Relaxed structures from a DFT study of Mo(CH3C(CH2)(CH3)N)((CH3)3CN) adsorbed on Mo(111)

They can include metastable forms and reference structures, such as a clean host or a free molecule. Learned potentials proposed many of the starting structures, and made any amorphous part.

A slab (C8H17Mo109N2), relaxed in rev-vdW-DF2 with the first 54 atoms held:
136
Lattice="13.3588 0 0 -6.6794 11.5691 0 0 0 27.5" pbc="T T F"
Mo 0 2.571 6
Mo 4.453 2.571 6
Mo 8.906 2.571 6
Mo -2.226 6.427 6
Mo 2.227 6.427 6
Mo 6.679 6.427 6
Mo -4.453 10.284 6
Mo 0 10.284 6
Mo 4.453 10.284 6
Mo 2.227 1.286 6.909
Mo 6.679 1.286 6.909
Mo 11.132 1.286 6.909
Mo 0 5.142 6.909
Mo 4.453 5.142 6.909
Mo 8.906 5.142 6.909
Mo -2.226 8.998 6.909
Mo 2.226 8.998 6.909
Mo 6.679 8.998 6.909
Mo 0 0 7.818
Mo 4.453 0 7.818
Mo 8.906 0 7.818
Mo -2.227 3.856 7.818
Mo 2.226 3.856 7.818
Mo 6.679 3.856 7.818
Mo -4.453 7.713 7.818
Mo 0 7.713 7.818
Mo 4.453 7.713 7.818
Mo 0 2.571 8.727
Mo 4.453 2.571 8.727
Mo 8.906 2.571 8.727
Mo -2.226 6.427 8.727
Mo 2.227 6.427 8.727
Mo 6.679 6.427 8.727
Mo -4.453 10.284 8.727
Mo 0 10.284 8.727
Mo 4.453 10.284 8.727
Mo 2.227 1.286 9.636
Mo 6.679 1.286 9.636
Mo 11.132 1.286 9.636
Mo 0 5.142 9.636
Mo 4.453 5.142 9.636
Mo 8.906 5.142 9.636
Mo -2.226 8.998 9.636
Mo 2.226 8.998 9.636
Mo 6.679 8.998 9.636
Mo 0 0 10.545
Mo 4.453 0 10.545
Mo 8.906 0 10.545
Mo -2.227 3.856 10.545
Mo 2.226 3.856 10.545
Mo 6.679 3.856 10.545
Mo -4.453 7.713 10.545
Mo 0 7.713 10.545
Mo 4.453 7.713 10.545
Mo 4.461 2.576 11.448
Mo 0.007 2.566 11.462
Mo 8.9 2.571 11.469
Mo -2.228 6.428 11.465
Mo 2.23 6.421 11.464
Mo 6.684 6.421 11.466
Mo -4.453 10.291 11.463
Mo 0.002 10.291 11.467
Mo 4.457 10.291 11.454
Mo 2.231 1.288 12.403
Mo 6.692 1.292 12.387
Mo 11.128 1.282 12.393
Mo -0.004 5.137 12.388
Mo 4.463 5.147 12.388
Mo 8.915 5.147 12.39
Mo -2.231 8.996 12.391
Mo 2.232 8.999 12.387
Mo 6.676 8.994 12.395
Mo 4.454 7.71 13.25
Mo 0.013 0.006 13.299
Mo 4.472 0.013 13.305
Mo 8.897 0.003 13.287
Mo 11.135 3.835 13.287
Mo 2.245 3.862 13.303
Mo 6.674 3.855 13.301
Mo 0.003 7.715 13.286
Mo 8.892 7.73 13.29
Mo 4.463 2.581 14.219
Mo 2.225 6.423 14.232
Mo -0.011 10.286 14.238
Mo 4.458 10.274 14.245
Mo -0.017 2.569 14.26
Mo 8.881 2.57 14.294
Mo -2.233 6.418 14.269
Mo 6.661 6.41 14.277
Mo -4.449 10.277 14.262
Mo 11.126 1.262 15.022
Mo -0.009 5.136 15.002
Mo 8.952 5.173 15.015
Mo -2.232 8.993 15.013
Mo 2.246 8.986 15.011
Mo 6.654 8.995 15.019
Mo 6.727 1.228 15.137
Mo 2.234 1.286 15.081
Mo 4.418 5.229 15.143
Mo 11.141 3.83 15.74
Mo -0.01 7.703 15.723
Mo 8.894 7.73 15.738
Mo -0.001 0 15.755
Mo 2.162 3.852 15.82
Mo 6.792 3.909 15.788
Mo -2.227 11.527 15.824
Mo 2.309 11.505 15.801
Mo 4.437 7.692 15.855
Mo 4.645 2.699 16.706
N 5.721 1.015 17.111
N 3.716 4.446 17.083
H 1.035 10.754 17.498
H 1.7 6.179 17.747
H 8.365 0.908 17.817
C 4.372 6.724 17.802
H 5.463 6.672 18.008
C 7.737 0.065 18.191
C 3.682 5.417 18.222
H -1.259 10.142 18.261
C 6.302 0.567 18.402
H 3.974 7.572 18.405
C 2.216 5.687 18.588
H 1.688 4.746 18.817
H 6.919 2.573 18.989
C -1.24 10.995 18.962
H -2.275 11.339 19.115
H 1.516 11.285 19.13
H 5.443 4.569 19.182
C 6.335 1.732 19.397
C 4.394 4.797 19.431
H 2.156 6.342 19.471
H 5.315 2.082 19.615
H 3.891 3.871 19.755
H -0.847 10.64 19.927
H 6.794 1.423 20.349
H 4.394 5.502 20.276

A slab (C8H17Mo109N2), relaxed in rev-vdW-DF2 with the first 54 atoms held:
136
Lattice="13.3588 0 0 -6.6794 11.5691 0 0 0 27.5" pbc="T T F"
Mo 0 2.571 6
Mo 4.453 2.571 6
Mo 8.906 2.571 6
Mo -2.226 6.427 6
Mo 2.227 6.427 6
Mo 6.679 6.427 6
Mo -4.453 10.284 6
Mo 0 10.284 6
Mo 4.453 10.284 6
Mo 2.227 1.286 6.909
Mo 6.679 1.286 6.909
Mo 11.132 1.286 6.909
Mo 0 5.142 6.909
Mo 4.453 5.142 6.909
Mo 8.906 5.142 6.909
Mo -2.226 8.998 6.909
Mo 2.226 8.998 6.909
Mo 6.679 8.998 6.909
Mo 0 0 7.818
Mo 4.453 0 7.818
Mo 8.906 0 7.818
Mo -2.227 3.856 7.818
Mo 2.226 3.856 7.818
Mo 6.679 3.856 7.818
Mo -4.453 7.713 7.818
Mo 0 7.713 7.818
Mo 4.453 7.713 7.818
Mo 0 2.571 8.727
Mo 4.453 2.571 8.727
Mo 8.906 2.571 8.727
Mo -2.226 6.427 8.727
Mo 2.227 6.427 8.727
Mo 6.679 6.427 8.727
Mo -4.453 10.284 8.727
Mo 0 10.284 8.727
Mo 4.453 10.284 8.727
Mo 2.227 1.286 9.636
Mo 6.679 1.286 9.636
Mo 11.132 1.286 9.636
Mo 0 5.142 9.636
Mo 4.453 5.142 9.636
Mo 8.906 5.142 9.636
Mo -2.226 8.998 9.636
Mo 2.226 8.998 9.636
Mo 6.679 8.998 9.636
Mo 0 0 10.545
Mo 4.453 0 10.545
Mo 8.906 0 10.545
Mo -2.227 3.856 10.545
Mo 2.226 3.856 10.545
Mo 6.679 3.856 10.545
Mo -4.453 7.713 10.545
Mo 0 7.713 10.545
Mo 4.453 7.713 10.545
Mo 0.008 2.575 11.448
Mo 4.449 2.577 11.466
Mo 8.914 2.567 11.463
Mo -2.217 6.426 11.468
Mo 2.224 6.422 11.47
Mo 6.679 6.426 11.466
Mo -4.457 10.288 11.463
Mo 0.008 10.281 11.454
Mo 4.451 10.291 11.462
Mo 2.238 1.289 12.388
Mo 6.676 1.283 12.395
Mo 11.139 1.286 12.403
Mo 0.013 5.147 12.387
Mo 4.463 5.147 12.391
Mo 8.902 5.139 12.39
Mo -2.222 9.001 12.387
Mo 2.222 8.993 12.392
Mo 6.674 8.995 12.389
Mo 4.451 0 13.25
Mo 0.016 0.01 13.302
Mo 8.917 0.007 13.298
Mo 6.689 3.833 13.289
Mo -2.203 3.863 13.305
Mo 2.223 3.852 13.301
Mo -4.448 7.711 13.286
Mo 0 7.703 13.289
Mo 4.438 7.724 13.288
Mo 0.015 2.571 14.219
Mo -2.23 6.412 14.24
Mo -4.454 10.282 14.231
Mo -0.002 10.288 14.244
Mo 4.431 2.559 14.277
Mo 8.903 2.572 14.263
Mo 2.214 6.403 14.295
Mo 6.674 6.417 14.272
Mo 4.446 10.268 14.259
Mo 6.664 1.261 15.019
Mo 8.902 5.138 15.013
Mo 4.502 5.167 15.015
Mo -2.227 9.019 15.012
Mo 2.207 9.001 15.022
Mo 6.671 8.99 15.002
Mo 2.285 1.209 15.141
Mo 11.139 1.285 15.08
Mo -0.023 5.21 15.137
Mo 6.694 3.837 15.735
Mo 4.433 7.731 15.741
Mo 8.897 7.704 15.723
Mo 2.333 3.919 15.788
Mo 11.095 3.87 15.824
Mo -0.017 7.814 15.802
Mo 6.648 11.509 15.82
Mo 2.227 11.568 15.755
Mo -2.246 11.566 15.855
Mo 0.209 2.669 16.704
N 1.257 0.989 17.082
N -0.715 4.442 17.108
H -1.292 7.086 17.496
C 3.558 0.422 17.8
H 0.527 6.782 17.807
H -4.921 9.945 17.757
H 4.058 1.393 18.006
C 2.082 0.477 18.221
C -0.516 6.664 18.186
H -2.971 5.42 18.264
C -0.806 5.172 18.399
H -2.585 11.221 18.401
C -5.095 10.644 18.593
H 7.184 10.655 18.82
H 1.239 4.687 18.976
C -2.225 5.005 18.964
H 10.907 3.939 19.121
H -0.584 7.237 19.125
H 2.225 2.429 19.175
C 1.899 1.407 19.427
C 0.22 4.614 19.391
H -4.559 10.27 19.48
H 0.004 3.56 19.617
H 0.845 1.435 19.75
H -2.329 5.527 19.929
H 2.509 1.057 20.274
H 0.194 5.173 20.34

A slab (C8H17Mo109N2), relaxed in rev-vdW-DF2 with the first 54 atoms held:
136
Lattice="13.3588 0 0 -6.6794 11.5691 0 0 0 27.5" pbc="T T F"
Mo 0 2.571 6
Mo 4.453 2.571 6
Mo 8.906 2.571 6
Mo -2.226 6.427 6
Mo 2.227 6.427 6
Mo 6.679 6.427 6
Mo -4.453 10.284 6
Mo 0 10.284 6
Mo 4.453 10.284 6
Mo 2.227 1.286 6.909
Mo 6.679 1.286 6.909
Mo 11.132 1.286 6.909
Mo 0 5.142 6.909
Mo 4.453 5.142 6.909
Mo 8.906 5.142 6.909
Mo -2.226 8.998 6.909
Mo 2.226 8.998 6.909
Mo 6.679 8.998 6.909
Mo 0 0 7.818
Mo 4.453 0 7.818
Mo 8.906 0 7.818
Mo -2.227 3.856 7.818
Mo 2.226 3.856 7.818
Mo 6.679 3.856 7.818
Mo -4.453 7.713 7.818
Mo 0 7.713 7.818
Mo 4.453 7.713 7.818
Mo 0 2.571 8.727
Mo 4.453 2.571 8.727
Mo 8.906 2.571 8.727
Mo -2.226 6.427 8.727
Mo 2.227 6.427 8.727
Mo 6.679 6.427 8.727
Mo -4.453 10.284 8.727
Mo 0 10.284 8.727
Mo 4.453 10.284 8.727
Mo 2.227 1.286 9.636
Mo 6.679 1.286 9.636
Mo 11.132 1.286 9.636
Mo 0 5.142 9.636
Mo 4.453 5.142 9.636
Mo 8.906 5.142 9.636
Mo -2.226 8.998 9.636
Mo 2.226 8.998 9.636
Mo 6.679 8.998 9.636
Mo 0 0 10.545
Mo 4.453 0 10.545
Mo 8.906 0 10.545
Mo -2.227 3.856 10.545
Mo 2.226 3.856 10.545
Mo 6.679 3.856 10.545
Mo -4.453 7.713 10.545
Mo 0 7.713 10.545
Mo 4.453 7.713 10.545
Mo 4.451 10.284 11.443
Mo -0.009 2.567 11.467
Mo 4.455 2.569 11.466
Mo 8.908 2.567 11.468
Mo -2.225 6.424 11.458
Mo 2.228 6.436 11.465
Mo 6.681 6.434 11.464
Mo -4.46 10.279 11.465
Mo 0.006 10.286 11.47
Mo 2.23 1.281 12.393
Mo 6.674 1.29 12.393
Mo 11.118 1.288 12.385
Mo 0 5.141 12.382
Mo 4.461 5.138 12.39
Mo 8.912 5.137 12.392
Mo -2.22 8.995 12.393
Mo 2.219 9.008 12.37
Mo 6.678 8.998 12.401
Mo 8.909 0.002 13.297
Mo 13.338 0.008 13.305
Mo 11.134 3.84 13.296
Mo 2.227 3.855 13.285
Mo 6.698 3.866 13.287
Mo 0.014 7.721 13.281
Mo 4.442 7.721 13.307
Mo 8.9 7.718 13.295
Mo -2.228 11.548 13.288
Mo 0.007 2.554 14.238
Mo 2.243 6.425 14.228
Mo 4.451 10.296 14.196
Mo 8.918 2.527 14.302
Mo 4.457 2.57 14.277
Mo -2.218 6.43 14.254
Mo 6.692 6.415 14.267
Mo -4.439 10.278 14.268
Mo 0.041 10.3 14.286
Mo 2.233 1.282 15.008
Mo 6.645 1.306 15.026
Mo 0.012 5.146 15.005
Mo 4.459 5.132 15.014
Mo 8.927 5.147 15.017
Mo -2.204 8.978 15.022
Mo 2.2 8.956 15.088
Mo 6.673 8.996 15.077
Mo 11.166 1.341 15.159
Mo 2.234 3.859 15.733
Mo 6.709 3.872 15.737
Mo -2.242 11.543 15.734
Mo -2.22 3.943 15.776
Mo 4.485 7.642 15.838
Mo -4.45 7.712 15.755
Mo -0.062 7.66 15.791
Mo -6.624 11.552 15.84
Mo 8.79 0.092 15.886
Mo 4.252 10.409 16.678
N 3.131 8.691 16.972
N 11.892 0.617 17.126
H -0.152 2.987 17.624
H 0.356 8.948 17.563
H 1.325 10.896 17.751
H 10.711 3.025 17.961
H 1.109 7.33 18.057
C 2.375 10.611 18.063
C 2.425 9.067 18.22
H 0.826 1.645 18.262
C 1.035 8.415 18.277
C 12.025 1.331 18.424
C -0.093 2.232 18.429
H 9.856 1.619 18.611
C 10.787 2.193 18.696
H 2.548 11.17 18.994
H 0.563 8.529 19.265
H 6.364 11.198 19.324
H -0.002 2.753 19.396
H 3.321 7.516 19.445
C 3.25 8.615 19.43
H 4.275 9.013 19.377
C 12.187 0.287 19.544
H 4.607 11.236 19.643
H 10.842 2.657 19.693
H 2.791 8.954 20.371
H 12.37 0.779 20.511

A slab (C8H17Mo109N2), relaxed in rev-vdW-DF2 with the first 54 atoms held:
136
Lattice="13.3588 0 0 -6.6794 11.5691 0 0 0 27.5" pbc="T T F"
Mo 0 2.571 6
Mo 4.453 2.571 6
Mo 8.906 2.571 6
Mo -2.226 6.427 6
Mo 2.227 6.427 6
Mo 6.679 6.427 6
Mo -4.453 10.284 6
Mo 0 10.284 6
Mo 4.453 10.284 6
Mo 2.227 1.286 6.909
Mo 6.679 1.286 6.909
Mo 11.132 1.286 6.909
Mo 0 5.142 6.909
Mo 4.453 5.142 6.909
Mo 8.906 5.142 6.909
Mo -2.226 8.998 6.909
Mo 2.226 8.998 6.909
Mo 6.679 8.998 6.909
Mo 0 0 7.818
Mo 4.453 0 7.818
Mo 8.906 0 7.818
Mo -2.227 3.856 7.818
Mo 2.226 3.856 7.818
Mo 6.679 3.856 7.818
Mo -4.453 7.713 7.818
Mo 0 7.713 7.818
Mo 4.453 7.713 7.818
Mo 0 2.571 8.727
Mo 4.453 2.571 8.727
Mo 8.906 2.571 8.727
Mo -2.226 6.427 8.727
Mo 2.227 6.427 8.727
Mo 6.679 6.427 8.727
Mo -4.453 10.284 8.727
Mo 0 10.284 8.727
Mo 4.453 10.284 8.727
Mo 2.227 1.286 9.636
Mo 6.679 1.286 9.636
Mo 11.132 1.286 9.636
Mo 0 5.142 9.636
Mo 4.453 5.142 9.636
Mo 8.906 5.142 9.636
Mo -2.226 8.998 9.636
Mo 2.226 8.998 9.636
Mo 6.679 8.998 9.636
Mo 0 0 10.545
Mo 4.453 0 10.545
Mo 8.906 0 10.545
Mo -2.227 3.856 10.545
Mo 2.226 3.856 10.545
Mo 6.679 3.856 10.545
Mo -4.453 7.713 10.545
Mo 0 7.713 10.545
Mo 4.453 7.713 10.545
Mo 6.679 6.425 11.446
Mo 0 2.569 11.457
Mo 4.457 2.573 11.47
Mo 8.905 2.573 11.469
Mo -2.236 6.423 11.464
Mo 2.235 6.424 11.463
Mo -4.46 10.28 11.465
Mo 0 10.286 11.464
Mo 4.46 10.281 11.463
Mo 2.229 1.289 12.393
Mo 6.683 1.276 12.391
Mo 11.134 1.291 12.394
Mo -0.002 5.14 12.379
Mo 4.459 5.128 12.369
Mo 8.903 5.128 12.386
Mo -2.229 9.004 12.394
Mo 2.23 9.007 12.389
Mo 6.68 8.993 12.403
Mo 4.437 0.003 13.288
Mo 8.928 0.009 13.289
Mo 2.237 3.861 13.279
Mo 6.683 3.854 13.296
Mo 11.118 3.866 13.289
Mo 0.002 7.711 13.284
Mo 4.46 7.696 13.31
Mo 8.901 7.688 13.306
Mo 6.681 11.558 13.296
Mo 0.002 2.572 14.249
Mo -2.235 6.431 14.233
Mo 2.235 6.44 14.226
Mo 6.692 6.413 14.203
Mo 4.487 2.591 14.28
Mo 8.889 2.601 14.295
Mo -4.446 10.292 14.27
Mo 0.012 10.284 14.27
Mo 4.45 10.293 14.272
Mo 6.685 1.239 15.02
Mo 2.224 1.31 15.02
Mo 11.152 1.303 15.022
Mo 0.009 5.144 15.004
Mo -2.221 9.002 15.005
Mo 2.229 9.005 15.014
Mo 4.4 5.133 15.085
Mo 6.677 8.992 15.082
Mo 8.962 5.134 15.158
Mo 8.936 0.009 15.739
Mo 0.01 7.718 15.724
Mo -2.253 11.564 15.735
Mo 0.002 0.002 15.756
Mo -2.128 3.822 15.803
Mo 2.141 3.83 15.786
Mo -4.444 7.747 15.84
Mo 4.415 7.766 15.843
Mo 6.699 3.697 15.883
Mo 6.682 6.172 16.691
N 4.635 6.063 16.972
N 8.697 6.121 17.139
H -2.026 5.35 17.407
H 5.543 3.376 17.637
H 3.4 3.547 17.598
H 10.173 3.975 17.912
H -2.615 7.716 17.896
C 5.88 4.392 18.015
H 2.43 5.051 18.065
C -2.736 4.957 18.181
C 4.605 5.252 18.21
C 3.314 4.422 18.292
C 9.499 5.982 18.386
C -3.25 7.352 18.726
H 6.431 4.178 18.939
H -4.047 8.092 18.907
H -2.142 4.802 19.095
H 3.169 3.978 19.29
H 8.307 4.482 19.426
C 4.699 6.175 19.431
H 5.591 6.82 19.362
H 3.817 6.833 19.476
C 8.649 5.514 19.573
H -2.621 7.296 19.629
H 7.773 6.165 19.708
H 4.761 5.593 20.363
H 9.246 5.549 20.497
